Relaxed point defects in CsSiTe2 (I-42m)

Each is one defect in a periodic cell, named by the atoms that it adds and removes. Nearby atoms may have rearranged, and its site needn't be the most stable one. Unless it was free, the lattice is the bulk crystal's, which may come from another functional.

One Si vacancy (Cs12Si11Te24, charge +2), relaxed in r2SCAN:
47
Lattice="-12.3419 0 0 0 -12.3419 0 -6.171 -6.171 17.0391" pbc="T T T"
Te -12.257 -2.653 0.013
Te -2.713 -12.212 0.076
Si -11.356 -0.725 1.437
Si -0.758 -11.328 1.476
Cs -8.393 -3.86 1.616
Cs -3.818 -8.367 1.667
Te -7.657 -7.684 1.999
Te -4.587 -4.567 2.165
Cs -2.112 -2.127 3.614
Te -10.576 -1.438 3.629
Te -1.44 -10.591 3.692
Cs -9.989 -9.988 3.846
Si -7.028 -7.065 4.256
Si -5.314 -5.323 4.354
Te -6.233 -9.022 5.714
Te -8.99 -6.325 5.737
Te -3.44 -6.222 5.839
Te -6.242 -3.475 5.849
Cs -10.13 -2.812 7.003
Cs -2.77 -10.252 7.114
Si -5.368 -7.143 7.236
Si -7.12 -5.424 7.249
Te -13.792 -13.955 7.405
Te -11.335 -11.47 9.383
Te -4.614 -7.903 9.43
Te -7.89 -4.667 9.438
Cs -4.012 -4.018 9.482
Si -13.303 -13.44 9.689
Cs -8.377 -8.418 9.831
Te -12.376 -9.531 11.043
Te -15.077 -12.366 11.088
Te -12.214 -15.131 11.175
Te -9.458 -12.318 11.228
Si -11.443 -13.159 12.634
Si -13.185 -11.453 12.565
Cs -8.352 -16.285 13.143
Cs -16.396 -8.209 13.189
Te -16.883 -16.726 13.339
Te -7.868 -7.74 13.479
Te -13.847 -10.589 14.712
Te -10.674 -13.749 14.837
Cs -14.591 -14.516 15.444
Si -17.609 -17.506 15.534
Cs -10.051 -9.948 15.646
Si -7.015 -6.923 15.611
Te -15.666 -18.383 16.952
Te -18.46 -15.6 17.012

One Si vacancy (Cs12Si11Te24, charge -4), loosely relaxed in r2SCAN:
47
Lattice="-12.3419 0 0 0 -12.3419 0 -6.171 -6.171 17.0391" pbc="T T T"
Si -1 -11.591 1.402
Si -11.592 -0.995 1.401
Cs -3.862 -8.285 1.68
Cs -8.281 -3.863 1.691
Te -7.686 -7.692 1.818
Te -4.355 -4.372 1.905
Te -1.752 -10.842 3.584
Cs -10.147 -10.139 3.559
Te -10.845 -1.747 3.584
Si -6.949 -6.952 4.023
Si -5.194 -5.201 4.047
Cs -2.257 -2.251 4.374
Te -6.056 -8.853 5.443
Te -8.852 -6.06 5.44
Te -3.307 -6.089 5.52
Te -6.091 -3.309 5.508
Si -5.237 -6.984 6.971
Si -6.987 -5.231 6.968
Te -10.358 -10.345 7.069
Te -14.15 -14.12 7.914
Cs -10.199 -13.76 8.238
Cs -13.774 -10.178 8.23
Te -7.784 -4.511 9.145
Te -4.526 -7.771 9.155
Cs -3.96 -3.948 9.83
Cs -8.942 -8.939 9.973
Si -13.216 -13.196 10.087
Te -12.404 -15.223 11.609
Te -15.232 -12.396 11.628
Te -9.28 -12.421 11.868
Te -12.427 -9.282 11.861
Cs -8.6 -16.124 12.93
Si -11.423 -13.194 12.874
Si -13.192 -11.421 12.88
Cs -16.117 -8.605 12.93
Te -7.739 -7.739 13.226
Te -17.022 -17.023 13.335
Cs -14.614 -14.607 15.019
Cs -10.19 -10.195 15.024
Te -10.912 -14.043 15.181
Te -14.039 -10.909 15.191
Si -17.727 -17.721 15.541
Si -7.11 -7.109 15.471
Te -6.248 -9.038 16.903
Te -9.041 -6.254 16.906
Te -6.273 -15.824 17.005
Te -15.828 -6.257 17.011

One Si vacancy (Cs12Si11Te24, charge +1, atomic moments summing to 0.6 μB), relaxed in r2SCAN:
47
Lattice="-12.3419 0 0 0 -12.3419 0 -6.171 -6.171 17.0391" pbc="T T T"
Te -12.232 -9.382 0.032
Te -12.26 -2.597 0.014
Te -2.691 -12.142 0.161
Si -0.716 -11.285 1.53
Si -11.326 -0.702 1.465
Cs -3.746 -8.323 1.644
Cs -8.283 -3.792 1.575
Te -7.566 -7.623 1.82
Te -4.482 -4.488 2.173
Te -10.514 -1.452 3.637
Te -1.361 -10.506 3.743
Cs -9.893 -9.969 3.695
Cs -2.058 -2.04 3.715
Si -6.997 -7.055 4.109
Si -5.28 -5.319 4.316
Te -6.229 -9.075 5.496
Te -9.008 -6.33 5.523
Te -3.463 -6.291 5.828
Te -6.256 -3.53 5.867
Si -5.439 -7.262 7.128
Si -7.188 -5.543 7.145
Cs -2.693 -10.391 7.204
Cs -10.27 -2.806 7.153
Te -14.078 -14.185 7.582
Te -11.694 -11.327 9.174
Te -4.775 -8.09 9.327
Te -8.039 -4.963 9.352
Cs -4.132 -4.204 9.507
Si -13.345 -13.313 9.715
Cs -8.489 -8.71 10
Te -12.11 -15.013 11.107
Te -12.374 -9.524 11.159
Te -15.095 -12.379 11.28
Te -9.217 -12.235 11.801
Si -13.126 -11.449 12.646
Si -11.37 -13.121 12.672
Cs -8.28 -16.006 12.938
Cs -16.377 -8.23 13.114
Te -16.872 -16.727 13.362
Te -7.875 -7.506 13.484
Te -13.776 -10.499 14.785
Te -10.817 -13.918 14.92
Cs -14.657 -14.355 15.307
Cs -9.904 -10.13 15.427
Si -17.592 -17.462 15.573
Si -7.02 -6.831 15.652
Te -15.642 -18.354 16.975

One Te vacancy (Cs12Si12Te23, charge +2), relaxed in r2SCAN:
47
Lattice="-12.3419 0 0 0 -12.3419 0 -6.171 -6.171 17.0391" pbc="T T T"
Te -11.632 -10.045 0.349
Si -0.983 -11.556 1.602
Cs -8.271 -3.995 1.719
Si -11.774 -0.964 1.72
Cs -4.076 -8.321 1.789
Te -7.92 -7.807 1.988
Te -4.476 -4.482 1.954
Te -10.42 -1.405 3.579
Te -1.679 -10.636 3.696
Si -7.087 -6.999 4.133
Si -5.312 -5.263 4.11
Cs -10.152 -9.774 4.348
Cs -2.547 -2.176 4.291
Te -6.219 -8.912 5.587
Te -8.968 -6.084 5.612
Te -3.407 -6.143 5.563
Te -6.195 -3.351 5.567
Si -5.31 -7.006 7.027
Si -7.029 -5.255 7.058
Cs -10.08 -14.596 7.445
Cs -14.584 -10.166 7.577
Te -13.866 -13.981 7.765
Te -10.766 -10.827 7.794
Te -4.606 -7.71 9.24
Te -7.691 -4.534 9.28
Cs -8.425 -8.354 9.458
Cs -3.91 -3.942 9.582
Si -13.207 -13.267 9.989
Si -11.48 -11.524 10.006
Te -15.148 -12.432 11.433
Te -12.384 -9.614 11.442
Te -12.384 -15.174 11.482
Te -9.582 -12.372 11.481
Cs -8.735 -16.337 12.741
Cs -16.333 -8.754 12.69
Si -11.488 -13.257 12.929
Si -13.259 -11.518 12.903
Te -7.868 -7.862 13.324
Te -16.535 -17.137 13.464
Te -14.086 -10.699 15.046
Te -10.657 -14.031 15.089
Si -5.584 -17.55 15.301
Cs -14.447 -14.506 15.328
Cs -10.241 -10.195 15.251
Si -7.163 -6.935 15.411
Te -17.832 -8.463 16.671
Te -8.936 -18.494 17.027

One Te vacancy (Cs12Si12Te23, charge -2), relaxed in r2SCAN:
47
Lattice="-12.3419 0 0 0 -12.3419 0 -6.171 -6.171 17.0391" pbc="T T T"
Te -2.827 -12.341 0.008
Te -12.171 -2.638 0.007
Si -11.125 -0.655 1.403
Si -0.779 -11.55 1.493
Cs -3.879 -8.558 1.517
Cs -8.566 -3.997 1.751
Te -7.756 -7.885 2.036
Te -4.63 -4.68 2.024
Cs -2.105 -2.098 3.468
Te -1.622 -10.587 3.634
Te -10.809 -1.736 3.738
Cs -10.158 -10.293 3.865
Si -7.05 -7.124 4.239
Si -5.323 -5.374 4.244
Te -6.183 -9.006 5.732
Te -8.966 -6.239 5.685
Te -3.416 -6.212 5.721
Te -6.198 -3.453 5.681
Si -5.326 -7.076 7.181
Si -7.08 -5.336 7.17
Cs -10.149 -14.575 7.292
Cs -14.584 -10.119 7.273
Te -14.01 -13.958 7.678
Te -10.708 -10.68 7.68
Te -7.845 -4.555 9.346
Te -4.554 -7.832 9.364
Cs -3.981 -3.94 9.735
Cs -8.419 -8.39 9.774
Si -13.252 -13.181 9.858
Si -11.5 -11.437 9.856
Te -12.368 -15.063 11.346
Te -15.147 -12.28 11.331
Te -9.599 -12.297 11.33
Te -12.375 -9.513 11.301
Si -11.509 -13.145 12.795
Si -13.241 -11.4 12.791
Cs -16.344 -8.223 13.159
Te -16.999 -16.776 13.288
Te -7.807 -7.934 13.417
Cs -8.299 -16.423 13.577
Te -10.831 -13.844 15.018
Te -13.963 -10.641 14.989
Cs -14.761 -14.531 15.294
Cs -10.085 -9.967 15.502
Si -17.306 -17.854 15.625
Si -6.957 -6.965 15.552
Te -18.343 -15.874 17.035

One Te vacancy (Cs12Si12Te23, charge +1, atomic moments summing to 0.4 μB), relaxed in r2SCAN:
47
Lattice="-12.3419 0 0 0 -12.3419 0 -6.171 -6.171 17.0391" pbc="T T T"
Te -11.269 -10.624 0.515
Si -1.107 -11.68 1.648
Si -11.666 -0.81 1.592
Cs -4.082 -8.311 1.735
Cs -8.359 -4.01 1.741
Te -7.901 -7.845 2.004
Te -4.542 -4.463 1.957
Te -10.386 -1.33 3.544
Te -1.809 -10.629 3.688
Si -7.073 -7.027 4.145
Si -5.333 -5.258 4.121
Cs -2.311 -2.212 4.155
Cs -10.16 -9.853 4.303
Te -6.175 -8.909 5.623
Te -8.971 -6.158 5.627
Te -3.413 -6.11 5.565
Te -6.231 -3.352 5.566
Si -5.295 -6.979 7.055
Si -7.049 -5.258 7.061
Cs -10.177 -14.628 7.344
Cs -14.59 -10.155 7.538
Te -13.99 -14.001 7.793
Te -10.745 -10.821 7.786
Te -4.549 -7.673 9.26
Te -7.785 -4.53 9.26
Cs -8.378 -8.393 9.521
Cs -4.011 -3.868 9.817
Si -13.242 -13.245 9.979
Si -11.485 -11.524 9.986
Te -9.588 -12.4 11.444
Te -15.144 -12.349 11.439
Te -12.331 -9.582 11.412
Te -12.43 -15.143 11.485
Cs -8.799 -16.42 12.804
Cs -16.347 -8.649 12.804
Si -11.502 -13.229 12.913
Si -13.231 -11.458 12.894
Te -7.846 -7.877 13.312
Te -16.295 -17.233 13.536
Si -5.77 -17.29 15.117
Te -10.693 -13.995 15.078
Te -14.001 -10.631 15.05
Cs -14.52 -14.43 15.318
Cs -10.163 -10.149 15.303
Si -7.045 -6.902 15.379
Te -17.997 -8.594 16.726
Te -8.952 -18.42 16.902

One Te vacancy (Cs12Si12Te23, charge -1, atomic moments summing to 0.4 μB), relaxed in r2SCAN:
47
Lattice="-12.3419 0 0 0 -12.3419 0 -6.171 -6.171 17.0391" pbc="T T T"
Te -2.955 -12.346 0.014
Te -12.282 -9.609 0.044
Si -11.36 -0.593 1.147
Si -0.958 -11.488 1.472
Cs -3.908 -8.551 1.563
Cs -8.342 -4.044 1.751
Te -7.731 -7.904 2.013
Te -4.471 -4.696 2.038
Te -10.394 -1.342 3.36
Cs -1.888 -2.224 3.548
Te -1.713 -10.727 3.692
Cs -10.302 -9.942 3.969
Si -7.02 -7.125 4.21
Si -5.275 -5.382 4.226
Te -8.956 -6.228 5.631
Te -6.187 -3.452 5.628
Te -6.198 -9.004 5.731
Te -3.407 -6.207 5.753
Cs -10.15 -14.539 7.098
Si -7.083 -5.314 7.133
Si -5.35 -7.066 7.172
Cs -14.674 -10.136 7.333
Te -14.059 -14.008 7.728
Te -10.789 -10.703 7.668
Te -7.888 -4.502 9.284
Te -4.624 -7.796 9.378
Cs -8.505 -8.372 9.721
Si -13.261 -13.207 9.887
Si -11.53 -11.451 9.862
Cs -3.987 -3.963 9.932
Te -9.596 -12.303 11.295
Te -12.387 -9.52 11.306
Te -12.371 -15.073 11.391
Te -15.141 -12.292 11.38
Si -11.471 -13.146 12.804
Si -13.215 -11.405 12.818
Cs -16.495 -8.573 13.067
Te -7.905 -7.784 13.364
Cs -8.08 -16.29 13.493
Te -16.597 -17.165 13.669
Te -10.68 -13.84 14.995
Te -13.94 -10.636 15.016
Cs -14.543 -14.485 15.303
Cs -10.117 -9.977 15.454
Si -7.14 -7.022 15.58
Si -17.545 -17.91 15.89
Te -18.436 -8.894 16.994

One interstitial Si atom (Cs12Si13Te24, charge +2), relaxed in r2SCAN:
49
Lattice="-12.3419 0 0 0 -12.3419 0 -6.171 -6.171 17.0391" pbc="T T T"
Si -11.468 -0.849 1.321
Si -0.826 -11.421 1.385
Cs -8.519 -4.1 1.609
Cs -3.742 -8.336 1.691
Te -7.609 -7.93 2.078
Te -4.668 -4.556 2.09
Te -10.672 -1.604 3.493
Te -1.482 -10.696 3.625
Cs -2.267 -2.133 3.789
Cs -9.979 -10.196 3.967
Si -7.012 -7.101 4.276
Si -5.429 -5.23 4.293
Te -6.515 -3.336 5.637
Te -9.044 -6.382 5.662
Te -6.128 -8.881 5.879
Te -3.53 -5.907 5.856
Cs -10.742 -3.16 6.75
Si -7.272 -5.241 7.133
Cs -14.873 -9.832 7.231
Si -5.413 -6.867 7.284
Te -13.867 -13.638 7.7
Te -9.999 -11.754 8.06
Te -8.196 -4.4 9.256
Cs -4.343 -3.59 9.399
Cs -8.454 -8.207 9.542
Te -4.655 -7.473 9.504
Si -8.925 -13.441 9.898
Si -12.957 -13.227 9.89
Si -11.489 -11.342 10.041
Te -11.173 -14.79 10.933
Te -12.884 -9.525 11.057
Te -14.811 -13.119 11.603
Te -9.51 -11.448 11.73
Si -13.237 -11.527 12.759
Si -11.27 -12.939 12.889
Te -16.894 -16.849 13.249
Cs -16.444 -8.368 13.159
Cs -8.353 -16.346 13.318
Te -7.933 -7.816 13.334
Te -13.956 -10.711 14.9
Te -10.764 -13.852 15.031
Si -17.666 -17.61 15.432
Cs -14.654 -14.697 15.535
Si -7.103 -7.003 15.483
Cs -10.165 -9.859 15.642
Te -6.153 -15.698 16.932
Te -6.233 -8.916 16.931
Te -15.76 -6.191 16.853
Te -8.959 -18.43 17.002

One interstitial Si atom (Cs12Si13Te24, charge -2), loosely relaxed in r2SCAN:
49
Lattice="-12.3419 0 0 0 -12.3419 0 -6.171 -6.171 17.0391" pbc="T T T"
Te -7.843 -11.766 0.65
Si -11.558 -1.041 1.3
Si -0.899 -11.546 1.418
Cs -4.489 -8.803 1.63
Cs -8.067 -3.315 1.595
Te -8.099 -7.282 2.141
Te -4.463 -4.773 2.094
Cs -10.043 -10.345 3.528
Te -1.682 -10.62 3.568
Te -10.962 -1.818 3.581
Cs -2.343 -2.092 3.772
Si -7.196 -6.827 4.334
Si -5.294 -5.284 4.317
Te -6.397 -8.833 5.734
Te -3.423 -6.255 5.773
Te -6.006 -3.306 5.79
Te -8.964 -5.904 5.94
Cs -9.977 -14.52 7.19
Si -5.352 -7.027 7.231
Cs -14.59 -10.203 7.294
Si -6.957 -5.151 7.307
Te -13.86 -14.112 7.622
Te -10.714 -10.677 7.611
Te -4.61 -7.92 9.373
Te -7.611 -4.3 9.493
Cs -8.525 -8.208 9.623
Si -13.143 -13.278 9.798
Si -11.464 -11.469 9.795
Cs -3.731 -4.059 9.842
Te -15.1 -12.447 11.212
Te -12.426 -9.594 11.249
Te -12.225 -15.13 11.312
Te -9.552 -12.266 11.28
Si -13.255 -11.522 12.734
Si -11.436 -13.167 12.76
Cs -16.536 -8.56 13.199
Te -8.03 -7.787 13.314
Te -16.875 -17.054 13.389
Cs -8.241 -16.26 13.403
Te -14.064 -10.892 14.93
Te -10.674 -13.761 14.99
Cs -14.523 -14.857 15.462
Cs -10.337 -9.852 15.516
Si -7.182 -7.059 15.512
Si -17.548 -17.933 15.623
Si -15.973 -6.917 16.754
Te -9.069 -18.358 16.944
Te -18.327 -15.898 17.03
Te -6.603 -9.069 16.993

One interstitial Si atom (Cs12Si13Te24, charge +1, atomic moments summing to 0.5 μB), relaxed in r2SCAN:
49
Lattice="-12.3419 0 0 0 -12.3419 0 -6.171 -6.171 17.0391" pbc="T T T"
Te -2.814 -12.231 0.031
Si -11.475 -0.827 1.309
Si -0.828 -11.398 1.418
Cs -3.742 -8.354 1.664
Cs -8.465 -4.118 1.664
Te -7.605 -7.955 2.064
Te -4.605 -4.56 2.086
Te -10.665 -1.591 3.468
Te -1.459 -10.672 3.659
Cs -2.252 -2.129 3.896
Cs -9.958 -10.208 4.042
Si -6.973 -7.146 4.261
Si -5.369 -5.286 4.273
Te -6.439 -3.414 5.65
Te -8.982 -6.413 5.677
Te -6.054 -8.966 5.809
Te -3.446 -5.997 5.792
Cs -10.572 -3.091 6.759
Si -5.324 -6.958 7.227
Si -7.17 -5.34 7.154
Cs -14.772 -9.932 7.284
Te -13.9 -13.651 7.734
Te -10.176 -11.496 8.016
Te -7.986 -4.585 9.314
Te -4.546 -7.557 9.445
Cs -4.225 -3.627 9.44
Cs -8.358 -8.346 9.59
Si -9.048 -13.354 9.689
Si -12.916 -13.303 9.941
Si -11.555 -11.347 10.098
Te -11.065 -14.96 10.454
Te -12.934 -9.493 11.096
Te -14.74 -13.115 11.678
Te -9.539 -11.535 11.718
Si -11.372 -12.903 12.938
Si -13.249 -11.413 12.864
Cs -16.515 -8.289 13.121
Te -17.002 -16.775 13.262
Cs -8.498 -16.237 13.297
Te -8.03 -7.732 13.374
Te -14.2 -10.614 14.947
Te -10.841 -13.762 15.131
Si -17.721 -17.568 15.449
Cs -14.694 -14.599 15.496
Cs -10.377 -9.849 15.54
Si -7.156 -6.961 15.516
Te -15.781 -6.15 16.835
Te -6.259 -8.887 16.93
Te -6.173 -15.664 16.97

One interstitial Si atom (Cs12Si13Te24, charge -1, atomic moments summing to 0.4 μB), loosely relaxed in r2SCAN:
49
Lattice="-12.3419 0 0 0 -12.3419 0 -6.171 -6.171 17.0391" pbc="T T T"
Te -12.169 -9.738 0.012
Te -7.812 -11.812 0.657
Si -0.935 -11.556 1.439
Si -11.622 -1.025 1.437
Cs -8.161 -3.451 1.623
Cs -4.378 -8.674 1.673
Te -8.093 -7.397 2.123
Te -4.487 -4.73 2.062
Te -1.682 -10.646 3.581
Cs -10.043 -10.362 3.661
Te -10.992 -1.859 3.651
Cs -2.404 -2.138 3.92
Si -7.193 -6.866 4.307
Si -5.301 -5.301 4.28
Te -6.398 -8.854 5.723
Te -3.423 -6.277 5.72
Te -6.005 -3.322 5.75
Te -8.964 -5.919 5.892
Si -5.347 -7.037 7.197
Cs -9.964 -14.518 7.303
Si -6.956 -5.168 7.262
Cs -14.596 -10.201 7.353
Te -13.828 -14.081 7.63
Te -10.723 -10.687 7.632
Te -4.604 -7.895 9.351
Te -7.586 -4.336 9.462
Cs -8.524 -8.208 9.573
Cs -3.72 -4.054 9.727
Si -13.147 -13.269 9.821
Si -11.467 -11.464 9.821
Te -15.11 -12.446 11.235
Te -12.238 -15.129 11.329
Te -9.559 -12.266 11.314
Te -12.431 -9.587 11.274
Si -13.264 -11.515 12.749
Si -11.448 -13.171 12.781
Cs -16.489 -8.554 13.082
Cs -8.289 -16.242 13.249
Te -16.846 -17.037 13.346
Te -7.994 -7.794 13.301
Te -14.086 -10.863 14.942
Te -10.674 -13.811 14.997
Cs -14.485 -14.808 15.409
Cs -10.304 -9.923 15.447
Si -17.611 -17.85 15.527
Si -7.163 -7.047 15.477
Te -9.046 -18.42 16.941
Te -6.406 -9.021 16.92
Si -16.099 -6.614 16.951

One interstitial Te atom (Cs12Si12Te25, charge -2), loosely relaxed in r2SCAN:
49
Lattice="-12.3419 0 0 0 -12.3419 0 -6.171 -6.171 17.0391" pbc="T T T"
Si -0.963 -11.556 1.381
Si -11.373 -0.724 1.358
Cs -4.108 -8.482 1.828
Cs -8.184 -3.848 1.857
Te -8.002 -7.745 1.952
Te -4.261 -4.586 1.967
Te -10.474 -13.571 3.561
Te -1.853 -11.087 3.593
Si -7.11 -6.941 4.104
Si -5.212 -5.375 4.097
Cs -10.649 -9.416 4.365
Cs -1.617 -2.968 4.416
Te -6.277 -8.916 5.47
Te -6.07 -3.402 5.451
Te -9.052 -6.051 5.636
Te -3.333 -6.276 5.662
Si -5.393 -7.096 7.016
Si -6.993 -5.22 6.989
Cs -14.134 -9.499 7.424
Te -12.262 -6.151 7.396
Cs -10.521 -2.766 7.424
Te -14.263 -13.487 7.781
Te -10.425 -11.151 7.774
Te -4.946 -8.017 9.225
Cs -9.142 -7.809 9.229
Te -7.416 -4.275 9.196
Cs -15.577 -4.469 9.252
Si -13.316 -13.058 9.965
Si -11.374 -11.553 9.96
Te -12.545 -15.069 11.374
Te -12.141 -9.532 11.358
Te -9.575 -12.498 11.541
Te -15.111 -12.103 11.542
Cs -8.674 -16.449 12.849
Si -11.568 -13.254 12.907
Si -13.115 -11.341 12.903
Cs -16.035 -8.139 12.883
Te -4.807 -16.62 13.248
Te -7.561 -7.933 13.234
Te -10.949 -14.172 15.079
Te -13.728 -10.41 15.073
Cs -14.864 -14.265 15.288
Cs -9.808 -10.322 15.291
Si -17.747 -17.502 15.442
Si -6.956 -7.069 15.433
Te -15.755 -18.233 16.84
Te -18.262 -8.882 16.941
Te -8.935 -6.36 16.859
Te -6.423 -15.714 16.995

One interstitial Te atom (Cs12Si12Te25, charge -1, atomic moments summing to 0.6 μB), loosely relaxed in r2SCAN:
49
Lattice="-12.3419 0 0 0 -12.3419 0 -6.171 -6.171 17.0391" pbc="T T T"
Si -0.964 -11.564 1.387
Si -11.38 -0.74 1.356
Cs -4.014 -8.499 1.806
Cs -8.28 -3.84 1.804
Te -7.853 -7.753 2.006
Te -4.435 -4.586 2.016
Te -10.49 -13.594 3.559
Te -1.828 -11.085 3.608
Cs -10.581 -9.508 4.167
Si -7.067 -6.998 4.188
Si -5.257 -5.319 4.193
Cs -1.733 -2.823 4.19
Te -8.966 -5.962 5.596
Te -6.352 -8.931 5.691
Te -3.389 -6.311 5.657
Te -5.998 -3.37 5.667
Te -12.28 -6.189 5.928
Si -5.365 -7.074 7.137
Si -6.999 -5.219 7.118
Cs -14.094 -9.59 7.325
Cs -10.574 -2.703 7.275
Te -10.469 -11.087 7.747
Te -14.191 -13.58 7.769
Te -4.637 -7.865 9.327
Te -7.739 -4.428 9.305
Cs -8.517 -8.278 9.478
Cs -3.868 -4.006 9.493
Si -13.294 -13.073 9.969
Si -11.359 -11.561 9.956
Te -12.569 -15.06 11.429
Te -12.085 -9.54 11.37
Te -9.552 -12.535 11.49
Te -15.094 -12.065 11.489
Si -11.537 -13.233 12.915
Si -13.109 -11.337 12.896
Cs -8.626 -16.385 13.032
Cs -16.116 -8.187 13.062
Te -17.093 -16.657 13.277
Te -7.654 -7.896 13.258
Te -10.892 -14.064 15.112
Te -13.76 -10.475 15.08
Cs -14.787 -14.338 15.313
Cs -9.873 -10.233 15.357
Si -17.748 -17.516 15.463
Si -6.981 -7.071 15.451
Te -15.756 -18.233 16.869
Te -18.289 -8.898 16.934
Te -8.95 -6.378 16.903
Te -6.419 -15.72 16.993

Cs in place of one Si atom (Cs13Si11Te24, charge -1), loosely relaxed in r2SCAN:
48
Lattice="-12.3419 0 0 0 -12.3419 0 -6.171 -6.171 17.0391" pbc="T T T"
Si -1.044 -11.652 1.254
Si -11.63 -1.031 1.258
Cs -3.781 -8.258 1.751
Te -7.585 -7.624 1.848
Cs -8.161 -3.788 1.918
Te -4.305 -4.411 2.048
Cs -10.163 -10.129 3.26
Te -1.838 -11.007 3.457
Te -10.941 -1.777 3.469
Si -6.924 -6.98 4.083
Si -5.166 -5.243 4.163
Cs -2.229 -2.341 4.406
Te -6.059 -8.895 5.499
Te -8.846 -6.109 5.493
Te -3.309 -6.095 5.712
Te -6.028 -3.358 5.672
Te -10.376 -10.321 6.801
Cs -9.316 -13.864 6.907
Cs -14.013 -9.49 6.87
Si -5.268 -7.082 7.078
Si -7.035 -5.293 7.06
Te -14.594 -13.871 8.14
Te -4.543 -8.089 9.184
Te -8.02 -4.519 9.158
Cs -8.493 -8.487 9.389
Cs -11.749 -11.545 9.697
Cs -4.277 -4.388 9.656
Si -14.18 -13.815 10.484
Te -12.376 -15.022 11.56
Te -15.218 -12.189 11.949
Te -9.23 -12.44 12.172
Te -12.38 -9.13 12.285
Te -7.723 -7.768 13.079
Cs -8.465 -16.166 13.214
Si -11.384 -13.088 13.183
Te -16.938 -16.9 13.297
Si -13.075 -11.281 13.28
Cs -16.108 -8.42 13.304
Te -11.111 -14.25 15.318
Cs -10.018 -10.098 15.314
Si -7.107 -7.112 15.316
Si -17.724 -17.706 15.448
Cs -14.83 -14.646 15.416
Te -14.063 -10.972 15.498
Te -6.246 -9.055 16.743
Te -9.062 -6.267 16.733
Te -6.307 -15.837 16.937
Te -15.841 -6.267 16.93

Cs in place of one Te atom (Cs13Si12Te23, charge +1), relaxed in r2SCAN:
48
Lattice="-12.3419 0 0 0 -12.3419 0 -6.171 -6.171 17.0391" pbc="T T T"
Te -2.99 -12.333 -0.001
Cs -7.606 -12.267 0.051
Te -12.366 -9.574 0.153
Si -11.578 -0.628 1.023
Si -1.098 -11.497 1.517
Cs -3.825 -8.346 1.73
Cs -8.538 -4.353 1.834
Te -4.654 -4.56 1.923
Te -7.721 -8.126 1.995
Te -10.027 -13.294 2.893
Te -1.865 -10.919 3.748
Cs -2.119 -2.385 3.857
Cs -10.535 -9.684 4.125
Si -5.346 -5.363 4.119
Si -7.017 -7.198 4.16
Te -6.261 -3.446 5.535
Te -8.949 -6.282 5.588
Te -3.417 -6.156 5.593
Te -6.128 -9.007 5.708
Si -5.302 -7.033 7.098
Si -7.069 -5.32 7.07
Cs -10.121 -14.579 7.227
Cs -14.598 -10.122 7.462
Te -10.714 -10.814 7.725
Te -13.997 -13.963 7.775
Te -4.543 -7.703 9.31
Te -7.832 -4.557 9.254
Cs -8.429 -8.401 9.588
Cs -3.96 -3.939 9.8
Si -11.477 -11.484 9.936
Si -13.239 -13.203 9.962
Te -12.31 -9.514 11.327
Te -9.594 -12.356 11.446
Te -15.128 -12.244 11.436
Te -12.433 -15.075 11.5
Si -11.523 -13.156 12.916
Si -13.198 -11.328 12.871
Cs -16.692 -8.825 12.912
Cs -8.294 -16.121 13.187
Te -8.014 -7.584 13.288
Te -16.171 -5.235 14.176
Te -13.901 -10.398 15.034
Te -10.836 -13.945 15.119
Cs -14.713 -14.16 15.19
Cs -10.011 -10.151 15.294
Si -7.267 -7.008 15.526
Si -17.742 -17.889 16.029
Te -6.212 -8.936 16.895

Si in place of one Cs atom (Cs11Si13Te24, charge -1), loosely relaxed in r2SCAN:
48
Lattice="-12.3419 0 0 0 -12.3419 0 -6.171 -6.171 17.0391" pbc="T T T"
Te -2.6 -12.281 0.143
Si -11.314 -0.836 1.326
Cs -4.011 -8.538 1.631
Si -12.674 -11.245 1.664
Cs -8.499 -3.977 1.761
Te -4.662 -4.681 2.018
Te -7.901 -7.873 2.185
Cs -2.216 -2.214 3.604
Si -11.332 -10.81 3.652
Te -10.733 -13.452 3.75
Te -1.715 -10.739 3.779
Si -7.108 -7.091 4.331
Si -5.359 -5.349 4.263
Te -3.401 -6.154 5.69
Te -6.182 -3.376 5.67
Te -6.196 -8.938 5.848
Te -8.963 -6.16 5.837
Si -5.281 -6.993 7.212
Si -7.02 -5.246 7.212
Cs -10.072 -14.607 7.418
Te -10.748 -10.764 7.541
Cs -14.575 -10.055 7.475
Te -13.958 -13.988 7.582
Te -4.523 -7.691 9.421
Te -7.711 -4.48 9.424
Cs -8.437 -8.403 9.571
Cs -3.871 -3.868 9.726
Si -13.196 -13.224 9.773
Si -11.454 -11.474 9.757
Te -9.551 -12.345 11.25
Te -12.341 -9.567 11.24
Te -12.326 -15.119 11.268
Te -15.104 -12.35 11.251
Si -11.458 -13.199 12.723
Si -13.2 -11.47 12.721
Cs -16.343 -8.448 13.118
Cs -8.311 -16.288 13.224
Te -16.81 -16.963 13.363
Te -7.785 -7.766 13.472
Te -10.741 -13.889 14.947
Te -13.933 -10.752 14.936
Cs -10.117 -9.994 15.449
Cs -14.613 -14.599 15.477
Si -17.547 -17.677 15.588
Si -6.993 -7.04 15.682
Te -18.4 -15.645 16.87
Te -15.537 -6.184 16.936
Te -18.36 -9.046 16.995
